Relaxed structures from a DFT study of a free-standing (110) film of 8 cation layers cut from monoclinic (P21/c) ZrO2; with 3 H2O taken up on each face per 39 Å² cell

They can include metastable forms, forms that only their symmetry keeps from distorting, and reference structures, such as a clean host or a free molecule. Many lattices were held, and may come from another functional. Learned potentials proposed many of the starting structures, and made any amorphous part.

A film (12 H, 38 O and 16 Zr atoms), relaxed in r2SCAN+rVV10:
66
Lattice="5.2913 0 0 -0.8144 7.2829 0 0 0 31.5" pbc="T T F"
H 0.481 4.606 6.993
H 0.146 0.201 7.069
H 3.627 5.52 7.561
O 3.906 7.135 7.604
O 3.446 4.543 7.73
H 2.431 4.441 7.761
O 0.871 4.48 7.863
H 2.655 2.037 8.328
H 1.534 6.067 8.584
O 3.234 2.159 9.089
O 1.828 6.667 9.298
O 0.523 1.995 9.359
Zr 4.754 3.817 9.373
Zr 4.623 0.337 9.619
O 4.568 5.784 10.041
O 1.195 4.139 10.571
Zr 1.97 2.256 10.939
O 3.82 3.352 11.23
Zr 1.099 6.089 11.206
O 3.343 0.507 11.378
O 0.702 0.557 11.422
O 2.414 5.615 12.805
O 1.918 2.747 12.93
O -0.235 5.529 12.87
Zr 4.634 0.048 13.067
Zr 3.761 3.855 13.227
O 4.571 2.015 13.641
O 1.162 0.32 14.23
Zr 1.177 5.746 14.606
Zr 1.115 2.297 14.794
O 2.995 6.895 14.913
O 2.533 4.013 15.046
O -0.118 4.079 14.997
O 2.404 1.846 16.452
O 5.054 1.779 16.502
O 1.127 6.246 16.586
Zr 3.823 3.56 16.704
Zr 3.761 0.113 16.893
O 3.774 5.538 17.268
O 0.365 3.844 17.858
Zr 1.177 2.006 18.272
Zr 0.302 5.812 18.432
O 5.171 0.329 18.629
O 3.019 3.111 18.569
O 2.523 0.243 18.693
O 1.591 5.349 20.12
O 4.232 5.299 20.077
O 1.118 2.504 20.269
Zr 3.021 7.05 20.294
Zr 2.968 3.6 20.561
O 3.742 1.717 20.927
O 0.366 0.07 21.458
Zr 0.311 5.515 21.88
Zr 0.184 2.036 22.124
O 4.413 3.859 22.14
O 2.291 6.471 22.201
O 1.702 3.697 22.409
H 2.585 7.072 22.915
H 2.278 3.821 23.172
O 4.068 1.373 23.636
H 2.508 1.413 23.735
O 1.494 1.311 23.766
H 1.312 0.334 23.934
O 0.217 6.002 23.895
H -0.513 5.667 24.422
H 4.456 1.252 24.507

A film (12 H, 38 O and 16 Zr atoms), relaxed in r2SCAN+rVV10:
66
Lattice="5.2913 0 0 -0.8144 7.2829 0 0 0 31.6" pbc="T T F"
H 0.648 4.465 6.991
H 0.077 0.344 7.148
H 3.68 5.349 7.657
O 3.919 7.17 7.702
H 2.027 4.337 7.876
O 0.977 4.418 7.892
O 3.498 4.412 7.893
H 2.663 2.012 8.436
H 1.575 6.138 8.635
O 3.208 2.109 9.224
O 1.83 6.673 9.4
O 0.5 2.001 9.451
Zr 4.684 3.799 9.509
Zr 4.617 0.33 9.704
O 4.579 5.778 10.125
O 1.191 4.131 10.659
Zr 1.938 2.239 11.038
O 3.795 3.345 11.332
Zr 1.088 6.071 11.3
O 0.687 0.547 11.517
O 3.329 0.489 11.486
O 2.397 5.598 12.91
O 1.903 2.736 13.034
O -0.251 5.517 12.965
Zr 4.617 0.035 13.163
Zr 3.74 3.845 13.339
O 4.557 2.006 13.738
O 1.145 0.309 14.332
Zr 1.161 5.739 14.706
Zr 1.098 2.287 14.895
O 2.978 6.887 15.012
O -0.134 4.07 15.097
O 2.518 4.003 15.152
O 2.39 1.836 16.554
O 5.04 1.771 16.604
O 1.116 6.235 16.688
Zr 3.811 3.551 16.808
Zr 3.748 0.102 16.992
O 3.764 5.53 17.369
O 0.353 3.834 17.961
Zr 1.167 1.996 18.374
Zr 0.291 5.803 18.533
O 5.162 0.32 18.731
O 3.008 3.104 18.672
O 2.514 0.234 18.795
O 1.581 5.343 20.224
O 4.223 5.292 20.181
O 1.109 2.497 20.373
Zr 3.013 7.044 20.397
Zr 2.958 3.593 20.665
O 3.734 1.711 21.03
O 0.357 0.064 21.563
Zr 0.303 5.511 21.984
Zr 0.176 2.032 22.228
O 4.405 3.853 22.243
O 2.282 6.466 22.304
O 1.693 3.692 22.513
H 2.577 7.066 23.018
H 2.271 3.816 23.274
O 4.06 1.37 23.739
H 2.5 1.409 23.84
O 1.485 1.307 23.871
H 1.303 0.331 24.04
O 0.207 5.998 23.998
H -0.511 5.652 24.533
H 4.449 1.245 24.609

A film (12 H, 38 O and 16 Zr atoms), relaxed in r2SCAN+rVV10:
66
Lattice="5.2913 0 0 -0.8144 7.2829 0 0 0 31.7" pbc="T T F"
H 0.632 4.469 6.99
H 0.063 0.347 7.15
H 3.662 5.356 7.659
O 3.899 7.177 7.703
H 2.01 4.343 7.877
O 0.96 4.424 7.892
O 3.48 4.419 7.895
H 2.646 2.018 8.439
H 1.562 6.143 8.637
O 3.192 2.116 9.227
O 1.816 6.678 9.402
O 0.484 2.007 9.455
Zr 4.668 3.805 9.509
Zr 4.601 0.336 9.707
O 4.564 5.784 10.126
O 1.175 4.138 10.661
Zr 1.922 2.247 11.041
O 3.778 3.354 11.334
Zr 1.073 6.078 11.302
O 3.314 0.497 11.487
O 0.673 0.554 11.519
O 2.383 5.605 12.91
O 1.888 2.744 13.036
O -0.266 5.524 12.966
Zr 4.602 0.043 13.163
Zr 3.725 3.854 13.342
O 4.542 2.014 13.738
O 1.13 0.317 14.332
Zr 1.146 5.747 14.706
Zr 1.082 2.294 14.892
O 2.963 6.895 15.012
O -0.148 4.078 15.097
O 2.503 4.012 15.152
O 2.376 1.843 16.548
O 5.028 1.777 16.603
O 1.102 6.242 16.688
Zr 3.798 3.561 16.808
Zr 3.734 0.108 16.994
O 3.75 5.538 17.368
O 0.338 3.842 17.962
Zr 1.155 2.002 18.359
Zr 0.278 5.813 18.537
O 5.146 0.33 18.734
O 2.993 3.11 18.665
O 2.497 0.249 18.789
O 4.208 5.3 20.18
O 1.567 5.357 20.212
O 1.101 2.501 20.366
Zr 2.993 7.058 20.398
Zr 2.958 3.607 20.659
O 3.705 1.715 21.04
O 0.317 0.069 21.573
Zr 0.279 5.515 21.993
Zr 0.212 2.047 22.191
O 4.396 3.846 22.245
O 2.252 6.457 22.298
O 1.689 3.737 22.473
H 2.505 6.992 23.063
H 2.234 3.834 23.261
O 1.401 1.434 23.805
O 3.92 1.431 23.808
H 2.87 1.511 23.823
H 1.219 0.497 24.041
O 0.168 5.959 23.996
H -0.473 5.507 24.549
H 4.248 1.384 24.71
